Relaxed structures: Fm-3m CaO(100) on R-3c AlF3(01-12)

2 cells of CaO(100) on 1 of AlF3(01-12), with [010] along [2-1-10]; the film is strained by +4.2% and +0.0% in the plane and −0.7% along its normal. The learned potential PET-MAD placed the film on the substrate, for up to three pairs of terminations. DFT then relaxed up to 6 Å on each side of the interface, with the rest of the substrate held and the rest of the film rigid, and the same atoms of each slab alone.

The interface (12 Al, 16 Ca, 36 F and 16 O atoms), relaxed in r2SCAN+rVV10:
80
Lattice="4.7951 0 0 0 4.9969 0 0 0 53.76" pbc="T T F"
F 4.311 1.122 6.937
F 1.519 2.048 8.318
F 1.106 4.502 8.263
Al 0.034 0.986 8.518
Al 2.393 3.463 8.867
F 3.85 2.482 9.029
F 3.426 4.879 8.98
F 0.468 0.884 10.372
F 1.852 3.39 10.511
F 3.352 1.811 11.813
F 3.835 4.304 11.81
Al 0.007 0.793 12.132
Al 2.402 3.288 12.211
F 0.957 2.273 12.529
F 1.441 4.771 12.529
F 4.311 0.692 13.908
F 2.882 3.191 13.908
F 1.441 1.61 15.287
F 0.957 4.108 15.287
Al 0 0.593 15.637
Al 2.398 3.092 15.637
F 3.839 2.075 15.986
F 3.354 4.573 15.986
F 0.484 0.494 17.365
F 1.913 2.993 17.365
F 3.354 1.412 18.744
F 3.839 3.911 18.744
Al 0 0.395 19.094
Al 2.398 2.894 19.094
F 0.957 1.877 19.443
F 1.441 4.376 19.443
F 4.311 0.297 20.822
F 2.882 2.795 20.822
F 1.453 1.216 22.198
F 0.963 3.702 22.2
Al 0.008 0.195 22.52
Al 2.4 2.692 22.593
F 3.847 1.672 22.914
F 3.366 4.176 22.915
F 0.54 0.09 24.227
F 1.918 2.598 24.346
F 3.341 1.01 25.688
F 3.751 3.603 25.716
Al 4.785 0.017 25.875
Al 2.351 2.499 26.175
F 0.888 1.424 26.409
F 1.278 3.965 26.457
F 2.904 2.388 27.75
Ca 3.008 2.335 30.137
O 0.606 2.335 30.206
Ca 0.616 4.833 30.219
O 3.02 4.839 30.183
Ca 0.606 2.335 32.516
O 3.002 2.337 32.514
O 0.609 4.834 32.509
Ca 3.006 4.834 32.517
O 0.606 2.336 34.882
Ca 3.003 2.336 34.882
Ca 0.606 4.834 34.882
O 3.003 4.834 34.882
Ca 0.606 2.336 37.261
O 3.003 2.336 37.261
O 0.606 4.834 37.261
Ca 3.003 4.834 37.261
O 0.606 2.336 39.639
Ca 3.003 2.336 39.639
Ca 0.606 4.834 39.639
O 3.003 4.834 39.639
Ca 0.606 2.336 42.018
O 3.003 2.336 42.018
O 0.606 4.834 42.018
Ca 3.003 4.834 42.018
O 0.604 2.333 44.383
Ca 3.004 2.337 44.389
Ca 0.606 4.836 44.389
O 3.002 4.832 44.383
Ca 0.606 2.334 46.726
O 3.002 2.331 46.701
O 0.605 4.829 46.701
Ca 3.004 4.833 46.726

The strained slab of Fm-3m CaO(100) alone (16 Ca and 16 O atoms), relaxed in r2SCAN+rVV10:
32
Lattice="4.7951 0 0 0 4.9969 0 0 0 30.24" pbc="T T F"
O 0.515 2.326 6.872
Ca 2.913 2.327 6.854
Ca 0.515 4.826 6.854
O 2.912 4.825 6.872
Ca 0.515 2.327 9.187
O 2.913 2.327 9.177
O 0.515 4.826 9.177
Ca 2.913 4.826 9.187
O 0.515 2.328 11.552
Ca 2.913 2.328 11.552
Ca 0.515 4.826 11.552
O 2.913 4.826 11.552
Ca 0.515 2.328 13.931
O 2.913 2.328 13.931
O 0.515 4.826 13.931
Ca 2.913 4.826 13.931
O 0.515 2.328 16.31
Ca 2.913 2.328 16.31
Ca 0.515 4.826 16.31
O 2.913 4.826 16.31
Ca 0.515 2.328 18.689
O 2.913 2.328 18.689
O 0.515 4.826 18.689
Ca 2.913 4.826 18.689
O 0.514 2.325 21.053
Ca 2.913 2.33 21.06
Ca 0.516 4.828 21.06
O 2.912 4.824 21.053
Ca 0.516 2.327 23.396
O 2.912 2.323 23.371
O 0.514 4.822 23.371
Ca 2.913 4.825 23.396
